Relaxed surfaces of TiAl2 (Cmmm)

Miller indices refer to the conventional cell with roughly a = 3.9 Å, b = 12.1 Å, c = 4.0 Å. A slab's termination, or an adsorbate's site, needn't be the most stable one. Unless it was free, the lattice is the bulk crystal's, which may come from another functional.

A (131) slab (20 Al and 10 Ti atoms), relaxed in r2SCAN:
30
Lattice="5.5866 0 0 -1.4867 7.3465 0 0 0 24.0175" pbc="T T F"
Al -0.078 1.595 7.251
Al 2.732 1.558 7.254
Al 2.707 6.463 7.266
Al 1.248 4.076 7.357
Ti 4.068 3.974 7.493
Ti -0.142 6.534 7.584
Al 2.788 0.017 9.675
Al 5.54 0.023 9.693
Ti 1.356 2.361 9.682
Al 4.147 2.475 9.733
Al -0.059 4.823 9.691
Ti 2.723 4.984 9.767
Ti 4.199 0.77 11.932
Al 1.419 0.912 12.048
Al 2.801 3.25 11.969
Al 1.367 5.754 12.009
Al 4.16 5.754 12.009
Ti 0.021 3.391 12.086
Al 0.073 1.686 14.284
Ti 2.864 1.8 14.336
Al 1.432 4.145 14.343
Al 4.266 4.139 14.324
Ti 0.01 6.524 14.25
Al 2.793 6.685 14.326
Ti 2.875 4.974 16.434
Ti 0.152 0.187 16.525
Al 2.972 0.086 16.661
Al 1.488 2.604 16.763
Al 4.298 2.566 16.767
Al 0.026 5.045 16.752

A (010) slab (12 Al and 6 Ti atoms), relaxed in r2SCAN:
18
Lattice="3.9077 0 0 0 3.9926 0 0 0 30.9335" pbc="T T F"
Al 0 1.996 7.329
Ti 1.954 0 7.59
Al 0 0 9.416
Al 1.954 1.996 9.409
Ti 1.954 0 11.323
Al 0 1.996 11.504
Al 1.954 1.996 13.386
Ti 0 0 13.574
Al 1.954 0 15.467
Al 0 1.996 15.467
Ti 0 0 17.359
Al 1.954 1.996 17.548
Al 0 1.996 19.429
Ti 1.954 0 19.61
Al 0 0 21.517
Al 1.954 1.996 21.524
Ti 1.954 0 23.344
Al 0 1.996 23.604

A (100) slab (24 Al and 12 Ti atoms), relaxed in r2SCAN:
36
Lattice="3.9926 0 0 0 12.0703 0 0 0 24.4692" pbc="T T F"
Al 0 0 7.284
Al 1.996 2.053 7.335
Al 1.996 6.035 7.262
Al 1.996 10.017 7.335
Ti 0 4.029 7.416
Ti 0 8.041 7.416
Al 1.996 0 9.231
Ti 0 1.897 9.321
Al 1.996 3.96 9.281
Al 0 6.035 9.269
Al 1.996 8.11 9.281
Ti 0 10.173 9.321
Ti 0 4.142 11.246
Al 1.996 6.035 11.236
Ti 0 7.928 11.246
Al 0 0 11.266
Al 1.996 2.077 11.262
Al 1.996 9.993 11.262
Al 1.996 0 13.234
Ti 0 1.893 13.223
Al 1.996 3.958 13.207
Al 0 6.035 13.203
Al 1.996 8.112 13.207
Ti 0 10.178 13.223
Ti 0 4.138 15.148
Ti 0 7.932 15.148
Al 0 0 15.2
Al 1.996 2.075 15.189
Al 1.996 6.035 15.238
Al 1.996 9.995 15.189
Ti 0 2.006 17.054
Al 1.996 3.982 17.134
Al 1.996 8.088 17.134
Ti 0 10.064 17.054
Al 1.996 0 17.208
Al 0 6.035 17.185

A (001) slab (16 Al and 8 Ti atoms), relaxed in r2SCAN with the first 12 atoms held:
24
Lattice="3.9077 0 0 -1.9538 6.0351 0 0 0 28.674" pbc="T T F"
Al 1.954 0 11.343
Al 0 2.082 11.343
Al 1.954 3.954 11.343
Al 0 0 13.339
Ti 1.954 1.888 13.339
Ti 0 4.147 13.339
Al 1.954 0 15.335
Al 0 2.082 15.335
Al 1.954 3.954 15.335
Al 0 0 17.331
Ti 1.954 1.888 17.331
Ti 0 4.147 17.331
Al 1.954 0 7.292
Al 0 1.987 7.442
Al 1.954 4.048 7.442
Al 0 0 9.349
Ti 1.954 1.894 9.347
Ti 0 4.142 9.347
Al 0 2.063 19.316
Al 1.954 3.973 19.316
Al 1.954 0 19.361
Ti 1.954 1.96 21.221
Ti 0 4.075 21.221
Al 0 0 21.397

A (151) slab (24 Al and 12 Ti atoms), relaxed in r2SCAN with the first 15 atoms held:
36
Lattice="5.5866 0 0 1.2466 9.2286 0 0 0 25.1424" pbc="T T F"
Al 0 0 10.487
Al 2.793 0 10.487
Ti 1.367 2.291 11.003
Al 4.16 2.418 11.149
Al 5.527 4.698 11.652
Ti 2.733 4.825 11.798
Al 1.307 7.116 12.313
Al 4.1 7.116 12.313
Ti 4.22 0.179 12.829
Al 1.427 0.305 12.975
Al 2.793 2.585 13.478
Ti 5.587 2.712 13.624
Al 1.367 5.003 14.14
Al 4.16 5.003 14.14
Ti 2.733 7.294 14.655
Ti 1.132 6.536 7.547
Al 3.924 6.655 7.514
Al 5.433 8.964 7.919
Ti 2.591 8.957 8.237
Al 2.771 2.081 8.494
Al 5.537 2.127 8.486
Ti 4.125 4.419 9.202
Al 1.336 4.456 9.256
Al 2.663 6.766 9.855
Ti 5.471 6.911 9.951
Al 5.51 7.443 14.778
Al 5.649 0.501 15.295
Ti 2.868 0.642 15.43
Al 1.396 2.893 16.095
Al 4.206 2.934 16.148
Ti 5.583 5.259 16.395
Al 2.744 5.235 16.705
Ti 1.372 7.637 17.102
Al 4.194 7.538 17.253
Al 1.462 0.596 17.724
Al 4.361 0.647 17.744

A (241) slab (56 Al and 28 Ti atoms), relaxed in r2SCAN:
84
Lattice="8.89 0 0 3.4353 13.9632 0 0 0 25.3194" pbc="T T F"
Al 3.51 13.91 7.446
Al 8.014 4.727 7.735
Al 5.344 11.762 7.681
Al 2.723 0.417 7.992
Ti 0.814 2.555 7.996
Al 8.856 7.41 8.046
Ti 7.033 9.618 8.048
Al 3.509 3.074 8.45
Ti 1.709 5.246 8.444
Ti 7.917 12.255 8.427
Al 9.688 10.052 8.453
Al 5.324 0.91 8.686
Al 2.576 7.872 8.696
Al 4.408 5.603 9.065
Al 10.551 12.613 9.107
Ti 6.194 3.45 9.439
Ti 3.481 10.442 9.419
Al 5.201 8.279 9.495
Al 7.909 1.32 9.56
Ti 7.017 6.241 9.849
Ti 4.296 13.199 9.947
Al 8.804 3.987 10.161
Al 6.078 10.995 10.15
Al 1.754 1.753 10.374
Al 7.921 8.728 10.374
Al 9.677 6.518 10.656
Al 6.968 13.511 10.65
Ti 2.567 4.283 10.95
Ti 8.739 11.255 10.927
Al 4.387 2.209 11.078
Al 10.555 9.172 11.07
Ti 6.161 0.127 11.337
Ti 3.438 7.091 11.353
Al 5.213 4.884 11.606
Al 11.373 11.856 11.611
Al 7.012 2.647 11.93
Al 4.294 9.616 11.902
Al 8.799 0.425 12.212
Al 6.087 7.399 12.174
Ti 7.857 5.173 12.484
Ti 5.125 12.154 12.483
Al 0.778 3.089 12.661
Al 6.951 10.069 12.658
Ti 2.604 1.004 12.836
Ti 8.762 7.985 12.836
Al 1.643 5.758 13.145
Al 7.821 12.733 13.107
Al 3.436 3.541 13.417
Al 9.608 10.511 13.39
Al 5.246 1.302 13.708
Al 2.516 8.273 13.714
Ti 4.291 6.067 13.966
Ti 10.459 13.031 13.983
Al 6.064 3.985 14.25
Al 3.343 10.949 14.241
Ti 7.88 1.903 14.393
Ti 5.162 8.875 14.37
Al 6.942 6.639 14.664
Al 4.197 13.61 14.669
Al 8.699 4.429 14.945
Al 5.976 11.404 14.945
Al 1.652 2.162 15.169
Al 7.816 9.171 15.159
Ti 6.869 13.922 15.372
Ti 9.602 6.916 15.471
Al 2.529 4.878 15.825
Al 8.71 11.838 15.76
Ti 4.248 2.716 15.901
Ti 10.425 9.708 15.88
Al 6.069 0.545 16.212
Al 3.321 7.554 16.255
Al 5.154 5.286 16.623
Al 11.296 12.248 16.633
Ti 8.703 0.903 16.892
Al 6.931 3.106 16.867
Ti 6.02 7.912 16.875
Al 4.22 10.084 16.87
Ti 9.586 3.539 17.271
Al 7.763 5.748 17.274
Ti 6.916 10.603 17.323
Al 5.007 12.74 17.328
Al 2.385 1.395 17.638
Al 8.605 8.43 17.584
Al 7.654 13.21 17.874

A (132) slab (56 Al and 28 Ti atoms), relaxed in r2SCAN:
84
Lattice="8.4131 0 0 -2.477 13.7654 0 0 0 26.1391" pbc="T T F"
Al 4.466 13.531 7.417
Al -1.168 13.631 7.413
Al 1.691 13.599 7.483
Al 0.215 11.342 8.051
Al 5.638 4.468 8.175
Ti -0.028 4.607 8.333
Ti 2.985 11.421 8.271
Ti 2.915 4.62 8.398
Ti 5.898 11.488 8.382
Al 7.067 2.254 8.779
Al 1.601 9.137 8.844
Al 4.206 2.25 8.925
Al 1.468 2.345 8.867
Al -1.189 9.043 8.882
Al 4.448 9.187 8.907
Al 2.984 6.937 9.695
Al 8.406 0.025 9.818
Ti 5.736 6.794 9.754
Ti 0.232 13.702 9.811
Ti 5.685 0.04 9.879
Ti 0.245 6.906 9.939
Al 1.461 4.532 10.646
Al 4.333 4.591 10.627
Al -1.095 11.43 10.623
Al 4.436 11.392 10.647
Al 7.146 4.605 10.676
Al 1.712 11.474 10.655
Ti 0.003 2.235 11.376
Al 5.682 2.287 11.373
Ti 2.969 9.109 11.407
Al 0.248 9.155 11.402
Ti 2.941 2.342 11.469
Ti 5.935 9.205 11.474
Al 1.716 13.711 12.232
Al 1.48 0.024 12.296
Al 7.162 6.823 12.251
Al 1.626 6.876 12.262
Al 4.462 6.902 12.27
Al 4.567 13.763 12.266
Ti 5.687 4.48 13.016
Ti 0.252 11.38 13.008
Al 2.968 4.567 13.07
Ti 0.249 4.653 13.123
Al 5.936 11.449 13.07
Ti 3.207 11.519 13.131
Al 4.456 9.109 13.843
Al 1.474 2.231 13.869
Al 4.31 2.257 13.877
Al 7.187 2.31 13.888
Al -1.108 9.136 13.873
Al 1.743 9.188 13.907
Ti 2.967 0.025 14.732
Ti 2.995 6.791 14.67
Al 3.211 13.744 14.737
Ti 5.937 13.694 14.666
Al 0.254 6.846 14.766
Ti 5.933 6.898 14.763
Al 1.604 4.543 15.512
Al 7.204 4.529 15.463
Al 4.475 4.601 15.493
Al 1.747 11.425 15.484
Al -0.976 11.506 15.493
Al 4.554 11.469 15.516
Ti 5.691 2.227 16.201
Ti 0.251 9.093 16.26
Al 5.943 9.108 16.322
Ti 3.227 9.196 16.328
Al 2.952 2.197 16.444
Ti 0.2 2.339 16.385
Al 1.73 6.883 17.215
Al -0.988 13.712 17.232
Al 7.125 0.091 17.257
Al 4.469 6.788 17.272
Al 1.859 13.762 17.295
Al -1.131 6.88 17.36
Ti 3.021 4.513 17.741
Ti 5.964 4.527 17.806
Ti 5.975 11.411 17.757
Ti 0.474 11.477 17.868
Al 0.298 4.665 17.964
Al 3.244 11.557 18.089
Al 1.768 9.3 18.656
Al 4.627 9.267 18.726
Al -1.007 9.368 18.722

A (132) slab (28 Al and 14 Ti atoms), relaxed in r2SCAN with the first 18 atoms held:
42
Lattice="7.4954 0 0 -3.3314 7.7254 0 0 0 25.3477" pbc="T T F"
Al 1.573 2.161 10.63
Al -0.592 7.281 10.602
Al 0.406 4.766 10.659
Al 3.145 4.321 11.443
Ti 2.134 6.843 11.394
Ti 4.156 1.8 11.493
Al -1.611 3.876 12.228
Al 6.883 1.362 12.285
Al -2.777 6.482 12.257
Ti 1.116 3.439 13.02
Al 2.127 0.917 13.07
Ti -0.194 6.121 13.119
Al 4.866 0.472 13.854
Al 3.699 3.078 13.883
Al 2.533 5.683 13.911
Ti 0.097 0.035 14.646
Ti 6.283 2.717 14.746
Al -2.223 5.238 14.696
Al -0.435 1.261 7.409
Al -2.561 6.451 7.407
Al -1.528 3.888 7.472
Al 1.13 3.429 8.046
Ti -0.036 5.94 8.229
Ti 2.063 0.852 8.36
Al 2.623 5.6 8.789
Al 4.766 0.451 8.909
Al 3.746 2.987 8.942
Ti -1.031 2.526 9.802
Al 4.124 7.713 9.81
Ti 5.181 5.196 9.872
Al 1.49 2.275 15.492
Al 0.477 4.819 15.467
Al -0.648 7.384 15.512
Ti 3.197 4.343 16.193
Ti 1.942 7.002 16.368
Al 4.3 1.848 16.468
Al -0.518 1.42 17.236
Al 4.614 6.519 17.228
Al -1.684 3.998 17.261
Ti 2.124 0.958 17.732
Ti 0.955 3.667 17.793
Al -0.234 6.146 17.961

A (023) slab (64 Al and 32 Ti atoms), relaxed in r2SCAN:
96
Lattice="7.8154 0 0 -1.9538 18.5404 0 0 0 25.0971" pbc="T T F"
Al 5.862 18.507 7.425
Al 5.862 8.258 7.75
Al 1.952 8.265 7.757
Ti 0.014 16.603 7.887
Ti 3.894 16.603 7.887
Al 0.003 6.341 8.006
Al 3.903 6.338 7.996
Ti 5.861 14.605 8.328
Ti 1.954 14.577 8.36
Al 1.946 4.426 8.528
Al 5.869 4.422 8.531
Al -0.011 12.683 8.581
Al 3.917 12.683 8.581
Al -0.002 2.411 8.806
Al 3.91 2.471 8.961
Ti 1.954 10.777 9.044
Al 2.007 0.484 9.131
Al 5.81 0.483 9.133
Ti 5.861 10.768 9.063
Ti -0.002 8.64 9.583
Ti 3.908 8.637 9.584
Al 1.954 16.997 9.719
Al 5.861 16.979 9.76
Al 1.951 6.749 10
Al 5.863 6.75 9.996
Al -0.007 15.102 10.186
Al 3.915 15.102 10.186
Ti -0.004 4.897 10.403
Ti 3.911 4.916 10.41
Al 1.954 13.071 10.569
Al 5.861 13.079 10.57
Ti 1.956 2.733 10.832
Ti 5.86 2.731 10.837
Al 0 11.073 11.02
Al 3.907 11.072 11.02
Al 0 0.86 11.127
Al 3.909 0.869 11.214
Al 1.953 9.233 11.459
Al 5.861 9.233 11.471
Ti 0.02 17.55 11.653
Ti 3.889 17.548 11.654
Al -0.01 7.193 11.929
Al 3.916 7.197 11.932
Ti 1.954 15.361 12.153
Ti 5.861 15.359 12.168
Al 1.952 5.153 12.356
Al 5.863 5.16 12.367
Al 0 13.507 12.549
Al 3.908 13.506 12.549
Al -0.002 3.313 12.73
Al 3.909 3.32 12.741
Ti 1.954 11.653 12.944
Ti 5.862 11.654 12.929
Al 1.945 1.276 13.165
Al 5.871 1.28 13.168
Ti 0.019 9.466 13.443
Ti 3.888 9.464 13.444
Al 1.954 17.781 13.638
Al 5.862 17.781 13.626
Al 1.953 7.604 13.883
Al 5.861 7.613 13.97
Al 0.001 15.941 14.077
Al 3.907 15.94 14.077
Ti 0.002 5.742 14.26
Ti 3.905 5.74 14.265
Al 1.954 13.942 14.528
Al 5.862 13.935 14.527
Ti 1.951 3.557 14.687
Ti 5.865 3.576 14.694
Al -0.007 11.911 14.911
Al 3.915 11.911 14.911
Al -0.002 1.722 15.101
Al 3.911 1.723 15.097
Al 5.862 10.035 15.337
Al 1.953 10.017 15.378
Ti 0 18.376 15.513
Ti 3.909 18.374 15.514
Al 0.052 7.99 15.964
Al 3.854 7.988 15.966
Ti 5.862 16.245 16.035
Al 1.951 6.001 16.136
Ti 1.954 16.236 16.053
Al 5.864 6.061 16.291
Al -0.01 14.331 16.516
Al 3.918 14.33 16.516
Al 3.916 4.047 16.569
Al -0.008 4.051 16.566
Ti 1.954 12.436 16.737
Ti 5.862 12.409 16.769
Al 1.959 2.135 17.101
Al 5.858 2.132 17.091
Ti 0.013 10.41 17.21
Ti 3.894 10.41 17.21
Al 0 0.215 17.347
Al 3.909 0.208 17.34
Al 5.861 8.507 17.672

A (310) slab (64 Al and 32 Ti atoms), relaxed in r2SCAN:
96
Lattice="3.9926 0 0 0 36.4211 0 0 0 25.0603" pbc="T T F"
Al 0 0.198 7.318
Al 1.996 2.087 7.618
Al 1.996 20.456 7.626
Ti 0 3.996 7.893
Al 1.996 6.005 7.934
Ti 0 22.305 7.945
Al 1.996 24.265 7.979
Ti 0 7.967 8.289
Ti 0 26.213 8.334
Al 1.996 9.926 8.413
Al 1.996 28.171 8.438
Al 0 11.949 8.566
Al 0 30.19 8.569
Al 1.996 13.979 8.812
Al 1.996 32.247 8.808
Ti 0 34.287 9.006
Ti 0 15.947 9.082
Al 1.996 17.953 9.085
Al 1.996 36.197 9.148
Ti 0 19.931 9.482
Ti 0 1.738 9.602
Al 1.996 3.756 9.737
Al 1.996 22.005 9.789
Al 0 5.807 9.941
Al 0 24.053 10.001
Al 1.996 7.847 10.169
Al 1.996 26.089 10.208
Ti 0 9.875 10.416
Ti 0 28.128 10.435
Al 1.996 11.76 10.515
Al 1.996 30.028 10.515
Ti 0 13.631 10.778
Ti 0 31.902 10.762
Al 1.996 15.689 10.934
Al 1.996 33.947 10.921
Al 0 17.771 11.128
Al 0 35.988 11.188
Al 1.996 19.849 11.422
Al 1.996 1.637 11.47
Ti 0 3.714 11.699
Ti 0 21.934 11.73
Al 1.996 5.599 11.908
Al 1.996 23.816 11.955
Ti 0 7.456 12.13
Ti 0 25.692 12.165
Al 1.996 9.5 12.343
Al 1.996 27.759 12.345
Al 0 11.549 12.533
Al 0 29.824 12.527
Al 1.996 13.614 12.715
Al 1.996 31.873 12.717
Ti 0 15.682 12.895
Ti 0 33.917 12.931
Al 1.996 17.558 13.106
Al 1.996 35.775 13.153
Ti 0 19.439 13.33
Ti 0 1.238 13.361
Al 1.996 3.316 13.59
Al 1.996 21.525 13.639
Al 0 5.386 13.872
Al 0 23.603 13.933
Al 1.996 7.427 14.139
Al 1.996 25.684 14.126
Ti 0 9.471 14.299
Ti 0 27.743 14.282
Al 1.996 11.345 14.545
Al 1.996 29.613 14.545
Ti 0 13.245 14.625
Ti 0 31.498 14.644
Al 1.996 15.284 14.852
Al 1.996 33.527 14.891
Al 0 17.321 15.06
Al 0 35.567 15.12
Al 1.996 1.196 15.323
Al 1.996 19.368 15.271
Ti 0 3.214 15.458
Ti 0 21.443 15.579
Al 1.996 5.176 15.913
Al 1.996 23.42 15.975
Ti 0 25.426 15.978
Ti 0 7.087 16.054
Al 1.996 27.394 16.248
Al 1.996 9.126 16.253
Al 0 11.183 16.491
Al 0 29.424 16.494
Al 1.996 13.203 16.622
Al 1.996 31.447 16.648
Ti 0 15.16 16.727
Ti 0 33.407 16.771
Al 1.996 17.109 17.081
Ti 0 19.069 17.115
Al 1.996 35.368 17.127
Ti 0 0.957 17.167
Al 1.996 2.865 17.443
Al 1.996 20.917 17.434
Al 0 4.754 17.742

A (310) slab (32 Al and 16 Ti atoms), relaxed in r2SCAN with the first 18 atoms held:
48
Lattice="3.9926 0 0 0 18.2106 0 0 0 24.837" pbc="T T F"
Ti 0 1.668 10.567
Al 1.996 3.721 10.788
Al 0 5.791 11.012
Al 1.996 7.86 11.235
Ti 0 9.914 11.457
Al 1.996 11.791 11.659
Ti 0 13.668 11.862
Al 1.996 15.722 12.083
Al 0 17.791 12.307
Al 1.996 1.65 12.53
Ti 0 3.704 12.752
Al 1.996 5.581 12.954
Ti 0 7.458 13.157
Al 1.996 9.512 13.379
Al 0 11.581 13.602
Al 1.996 13.651 13.825
Ti 0 15.704 14.047
Al 1.996 17.582 14.249
Al 1.996 8.392 7.403
Ti 0 10.252 7.681
Al 1.996 12.232 7.699
Ti 0 14.199 8.054
Al 1.996 16.172 8.176
Al 0 -0.001 8.344
Al 1.996 2.039 8.626
Ti 0 3.992 8.931
Al 1.996 5.954 8.932
Ti 0 7.902 9.282
Al 1.996 9.974 9.525
Al 0 12.028 9.706
Al 1.996 14.074 9.922
Ti 0 16.116 10.173
Al 1.996 18.007 10.288
Ti 0 1.267 14.424
Al 1.996 3.315 14.694
Al 0 5.366 14.925
Al 1.996 7.411 15.122
Ti 0 9.436 15.235
Al 1.996 11.406 15.65
Ti 0 13.318 15.768
Al 1.996 15.346 15.969
Al 0 17.393 16.238
Al 1.996 1.198 16.408
Ti 0 3.178 16.554
Al 1.996 5.157 16.926
Ti 0 7.183 16.968
Al 1.996 9.105 17.221
Al 0 11.012 17.489

A (152) slab (64 Al and 32 Ti atoms), relaxed in r2SCAN:
96
Lattice="8.7761 0 0 -0.1528 14.99 0 0 0 26.1518" pbc="T T F"
Al 8.727 0.059 7.398
Al 7.79 2.706 7.642
Al 7.647 10.242 7.679
Al 6.114 0.565 7.935
Ti 7.047 5.426 7.941
Ti 6.945 12.938 7.881
Al 6.026 8.037 7.961
Al 4.254 13.35 8.447
Ti 5.266 3.196 8.483
Al 4.342 5.85 8.473
Ti 5.163 10.669 8.472
Al 3.459 1.087 8.597
Al 3.365 8.57 8.62
Al 2.53 3.779 8.891
Al 2.466 11.266 8.885
Ti 1.585 13.964 9.211
Ti 1.682 6.447 9.292
Al 0.76 9.046 9.295
Al 0.86 1.602 9.368
Ti 8.618 11.66 9.801
Ti 8.681 4.2 9.854
Al 7.816 6.929 9.997
Al 7.729 14.416 10
Al 6.989 2.08 10.218
Al 6.894 9.574 10.223
Al 6.044 4.879 10.446
Al 5.97 12.371 10.421
Ti 5.228 0.046 10.654
Ti 5.15 7.544 10.654
Al 4.305 2.628 10.902
Al 4.225 10.128 10.902
Ti 3.397 5.237 11.22
Ti 3.333 12.74 11.206
Al 2.572 0.45 11.395
Al 2.501 7.948 11.416
Al 1.67 3.161 11.606
Al 1.6 10.647 11.565
Al 0.683 13.397 11.831
Al 0.761 5.906 11.876
Ti 8.641 8.592 12.035
Ti 8.713 1.094 12.066
Al 7.802 3.687 12.39
Al 7.73 11.183 12.358
Ti 6.898 6.277 12.689
Ti 6.814 13.783 12.687
Al 6.059 1.488 12.888
Al 5.981 8.98 12.88
Al 5.14 4.215 13.08
Al 5.07 11.713 13.071
Al 4.23 6.948 13.272
Al 4.151 14.44 13.264
Ti 3.397 2.145 13.465
Ti 3.313 9.651 13.462
Al 2.48 4.745 13.794
Al 2.408 12.241 13.762
Ti 1.569 7.336 14.116
Ti 1.497 14.834 14.086
Al 0.751 2.531 14.321
Al 0.674 10.022 14.276
Al 8.54 12.767 14.546
Al 8.611 5.281 14.587
Al 7.709 7.98 14.735
Al 7.791 0.489 14.757
Ti 6.878 3.188 14.946
Ti 6.813 10.691 14.931
Al 5.986 5.8 15.249
Al 5.906 13.3 15.25
Ti 5.136 0.892 15.498
Ti 5.06 8.384 15.498
Al 4.24 3.557 15.731
Al 4.167 11.049 15.706
Al 3.317 6.354 15.929
Al 3.221 13.848 15.934
Al 2.481 1.512 16.152
Al 2.394 8.999 16.154
Ti 1.53 11.728 16.298
Ti 1.593 4.268 16.351
Al 0.574 14.327 16.784
Ti 8.625 1.964 16.941
Al 0.674 6.882 16.857
Ti 8.528 9.481 16.859
Al 7.744 4.662 17.267
Al 7.68 12.149 17.26
Al 6.845 7.358 17.532
Al 6.752 14.842 17.555
Al 5.956 2.579 17.705
Ti 5.048 5.259 17.68
Al 5.868 10.078 17.678
Ti 4.944 12.732 17.669
Al 4.249 0.374 18.216
Al 4.184 7.891 18.191
Ti 3.164 10.503 18.211
Ti 3.265 2.991 18.271
Al 2.564 5.686 18.472
Al 2.42 13.223 18.509
Al 1.636 0.879 18.754

A (241) slab (28 Al and 14 Ti atoms), relaxed in r2SCAN with the first 16 atoms held:
42
Lattice="7.4954 0 0 3.2348 8.2806 0 0 0 25.0314" pbc="T T F"
Ti 9.719 7.754 10.664
Al 1.573 0.389 10.855
Ti 4.156 1.304 11.045
Al 6.883 2.164 11.325
Al 2.127 3.019 11.613
Al 4.866 3.874 11.901
Ti 7.592 4.734 12.181
Al 2.681 5.65 12.372
Ti 5.265 6.566 12.563
Al 7.991 7.426 12.842
Al 0 0 13.13
Al 2.739 0.855 13.418
Ti 5.466 1.715 13.698
Al 8.049 2.631 13.889
Ti 3.138 3.546 14.08
Al 5.864 4.406 14.359
Al 8.053 4.702 7.449
Ti 3.142 5.561 7.762
Al 5.836 6.461 7.764
Ti 8.484 7.308 8.151
Al 3.675 8.193 8.191
Al 3.11 0.775 8.431
Al 5.915 1.669 8.791
Ti 1.07 2.535 9.164
Al 3.703 3.365 9.197
Ti 6.268 4.323 9.563
Al 9.006 5.175 9.875
Al 4.275 6.064 10.098
Al 6.971 6.906 10.371
Al 8.569 5.231 14.662
Al 3.829 6.133 14.896
Ti 6.55 6.986 15.101
Al 9.162 7.938 15.479
Ti 1.043 0.481 15.611
Al 3.734 1.38 15.932
Al 6.494 2.236 16.324
Al 1.662 3.121 16.574
Ti 4.354 3.968 16.588
Al 6.973 4.825 17.041
Ti 9.673 5.81 17.036
Al 4.841 6.539 17.349
Al 7.521 7.448 17.595

A (261) slab (64 Al and 32 Ti atoms), relaxed in r2SCAN:
96
Lattice="8.4131 0 0 2.9681 16.9258 0 0 0 25.442" pbc="T T F"
Al 5.688 16.108 7.384
Ti 2.947 16.088 7.634
Ti 8.417 16.085 7.562
Al 6.973 1.437 7.959
Al 1.35 1.503 8.009
Al 4.167 1.519 8.099
Al 4.218 9.968 8.118
Al 7.064 9.976 8.104
Al 9.896 9.972 8.198
Al 8.386 3.801 8.597
Al 5.671 12.245 8.582
Ti 8.425 12.234 8.804
Ti 2.718 3.733 8.857
Ti 5.649 3.742 8.943
Ti 2.916 12.246 8.917
Al 4.223 6.066 9.242
Al 7.047 6.124 9.236
Al 4.35 14.574 9.329
Al 9.88 14.555 9.323
Al 1.459 6.165 9.351
Al 7.146 14.597 9.399
Al 5.653 8.405 9.835
Ti 8.393 8.439 10.027
Al 8.419 0.054 10.101
Ti 2.921 8.493 10.125
Ti 5.7 16.91 10.083
Ti 5.691 0.049 10.158
Al 4.191 2.316 10.745
Al 7.073 2.371 10.73
Al 4.337 10.806 10.72
Al 9.878 10.794 10.73
Al 1.466 2.364 10.801
Al 7.159 10.818 10.759
Ti 5.694 13.153 11.317
Al 5.689 4.727 11.412
Ti 8.417 4.671 11.368
Al 2.98 13.176 11.419
Ti 2.953 4.696 11.489
Ti 8.662 13.173 11.466
Al 1.471 7.015 11.973
Al 4.321 7.047 11.994
Al 7.17 15.494 12.012
Al 7.166 7.06 12.053
Al 4.458 15.524 12.113
Al 10.015 15.512 12.053
Ti 5.69 9.357 12.599
Al 5.688 0.929 12.725
Ti 8.409 0.917 12.656
Al 2.971 9.39 12.717
Ti 2.968 0.963 12.843
Ti 8.662 9.402 12.786
Al 7.169 11.721 13.329
Al 1.493 3.26 13.389
Al 4.338 3.273 13.447
Al 10.025 11.733 13.389
Al 4.457 11.752 13.43
Al 7.188 3.304 13.469
Al 2.97 5.593 14.03
Ti 5.706 5.624 13.953
Ti 2.964 14.072 13.976
Al 8.647 14.069 14.023
Ti 8.654 5.648 14.074
Ti 5.932 14.093 14.125
Al 7.192 7.956 14.641
Al 1.586 7.949 14.712
Al 4.468 8.004 14.697
Al 4.468 16.428 14.683
Al 7.29 16.44 14.722
Al 10.162 16.451 14.712
Ti 5.738 1.827 15.317
Ti 2.967 10.271 15.284
Al 8.652 10.266 15.341
Ti 8.679 1.881 15.415
Ti 5.927 10.336 15.359
Al 3.006 1.915 15.607
Al 4.481 12.648 16.043
Al 7.2 4.154 16.091
Al 7.277 12.671 16.113
Al 10.16 12.691 16.119
Al 1.612 4.196 16.206
Al 4.436 4.254 16.2
Ti 3.01 6.578 16.499
Ti 8.711 14.999 16.525
Ti 5.94 6.587 16.585
Ti 3.202 15.012 16.638
Al 8.685 6.519 16.845
Al 5.956 15 16.86
Al 7.176 0.348 17.244
Al 1.595 0.344 17.338
Al 4.44 0.352 17.324
Al 4.491 8.801 17.343
Al 7.309 8.817 17.433
Al 1.685 8.883 17.483
Ti 8.68 11.158 17.808
Ti 3.21 11.161 17.88
Al 5.939 11.138 18.058
